Relaxed point defects in GaSb (F-43m)

Each is one defect in a periodic cell, named by the atoms that it adds and removes. Nearby atoms may have rearranged, and its site needn't be the most stable one. Unless it was free, the lattice is the bulk crystal's, which may come from another functional.

One interstitial H atom (Ga16HSb16), relaxed in r2SCAN+rVV10 with the lattice free:
33
Lattice="-6.1057 6.1235 6.1057 -6.0879 -6.0879 6.0879 6.1235 -6.1057 6.1057" pbc="T T T"
Ga -3.018 -0.108 3.02
Sb -4.582 -1.576 4.584
Sb 1.48 -1.588 4.609
Sb -1.579 1.471 4.609
Sb -4.573 4.452 4.575
Ga -6.08 -0.003 6.082
Ga -3.047 -3.056 6.171
Ga 3.009 -3.076 6.168
Ga -3.067 3 6.168
Sb -7.499 4.721 7.501
Sb -7.604 -1.539 7.606
Sb 1.517 -4.635 7.687
Sb -1.498 -1.507 7.656
Sb -4.626 1.508 7.687
Sb -4.555 -4.564 7.753
Ga -6.205 3.096 9.126
Ga -3.049 -6.157 9.205
Ga -6.148 -3.058 9.205
Ga -0.042 -3.106 9.175
Ga -9.153 -0.054 9.155
Ga -3.097 -0.051 9.175
Sb -1.561 -4.598 10.734
Sb -4.589 -1.57 10.734
H -10.711 1.51 10.713
Sb -7.673 1.532 10.69
Sb -1.645 1.542 10.681
Ga -11.641 0.579 11.643
Ga -6.062 -6.071 12.208
Ga -6.1 0.034 12.188
Ga -3 -3.009 12.313
Sb -7.636 -1.49 13.712
Sb -4.564 -4.573 13.781
Ga -6.151 -3.038 15.261
